Relaxed structures: Y2HfIr3

In Y2HfIr3, every Hf atom was replaced by Ti or Zr. Each began in the structure of Y2HfIr3, and the atoms and the lattice relaxed within its symmetry.

Y2HfIr3 (P4/mmm), relaxed in PBEsol (Quantum ESPRESSO):
{"group": "P4/mmm", "cell": {"a": 3.233, "c": 10.682}, "sites": [["Hf", "1a", 0, 0, 0], ["Ir", "1d", 0.5, 0.5, 0.5], ["Ir", "2h", 0.5, 0.5, 0.1462], ["Y", "2g", 0, 0, 0.3317]]}

Y2HfIr3 (P4/mmm), relaxed in LDA (GPAW):
{"group": "P4/mmm", "cell": {"a": 3.208, "c": 10.581}, "sites": [["Hf", "1a", 0, 0, 0], ["Ir", "1d", 0.5, 0.5, 0.5], ["Ir", "2h", 0.5, 0.5, 0.1466], ["Y", "2g", 0, 0, 0.3316]]}

Y2HfIr3 (P4/mmm), relaxed in MS0 (VASP):
{"group": "P4/mmm", "cell": {"a": 3.239, "c": 10.763}, "sites": [["Hf", "1a", 0, 0, 0], ["Ir", "1d", 0.5, 0.5, 0.5], ["Ir", "2h", 0.5, 0.5, 0.1434], ["Y", "2g", 0, 0, 0.3311]]}

Y2HfIr3 (P4/mmm), relaxed in LAK (VASP):
{"group": "P4/mmm", "cell": {"a": 3.293, "c": 10.904}, "sites": [["Hf", "1a", 0, 0, 0], ["Ir", "1d", 0.5, 0.5, 0.5], ["Ir", "2h", 0.5, 0.5, 0.1445], ["Y", "2g", 0, 0, 0.3314]]}

Y2TiIr3 (P4/mmm), relaxed in PBEsol (Quantum ESPRESSO):
{"group": "P4/mmm", "cell": {"a": 3.153, "c": 10.677}, "sites": [["Ir", "1d", 0.5, 0.5, 0.5], ["Ir", "2h", 0.5, 0.5, 0.1366], ["Ti", "1a", 0, 0, 0], ["Y", "2g", 0, 0, 0.3267]]}

Y2TiIr3 (P4/mmm), relaxed in LDA (GPAW):
{"group": "P4/mmm", "cell": {"a": 3.123, "c": 10.594}, "sites": [["Ir", "1d", 0.5, 0.5, 0.5], ["Ir", "2h", 0.5, 0.5, 0.137], ["Ti", "1a", 0, 0, 0], ["Y", "2g", 0, 0, 0.3266]]}

Y2TiIr3 (P4/mmm), relaxed in LAK (VASP):
{"group": "P4/mmm", "cell": {"a": 3.222, "c": 10.843}, "sites": [["Ir", "1d", 0.5, 0.5, 0.5], ["Ir", "2h", 0.5, 0.5, 0.1359], ["Ti", "1a", 0, 0, 0], ["Y", "2g", 0, 0, 0.3268]]}

Y2ZrIr3 (P4/mmm), relaxed in PBEsol (Quantum ESPRESSO):
{"group": "P4/mmm", "cell": {"a": 3.252, "c": 10.65}, "sites": [["Ir", "1d", 0.5, 0.5, 0.5], ["Ir", "2h", 0.5, 0.5, 0.1478], ["Y", "2g", 0, 0, 0.3321], ["Zr", "1a", 0, 0, 0]]}

Y2ZrIr3 (P4/mmm), relaxed in LDA (GPAW):
{"group": "P4/mmm", "cell": {"a": 3.227, "c": 10.537}, "sites": [["Ir", "1d", 0.5, 0.5, 0.5], ["Ir", "2h", 0.5, 0.5, 0.1481], ["Y", "2g", 0, 0, 0.332], ["Zr", "1a", 0, 0, 0]]}

Y2ZrIr3 (P4/mmm), relaxed in MS0 (VASP):
{"group": "P4/mmm", "cell": {"a": 3.268, "c": 10.724}, "sites": [["Ir", "1d", 0.5, 0.5, 0.5], ["Ir", "2h", 0.5, 0.5, 0.1461], ["Y", "2g", 0, 0, 0.332], ["Zr", "1a", 0, 0, 0]]}

Y2ZrIr3 (P4/mmm), relaxed in LAK (VASP):
{"group": "P4/mmm", "cell": {"a": 3.321, "c": 10.868}, "sites": [["Ir", "1d", 0.5, 0.5, 0.5], ["Ir", "2h", 0.5, 0.5, 0.1469], ["Y", "2g", 0, 0, 0.3322], ["Zr", "1a", 0, 0, 0]]}
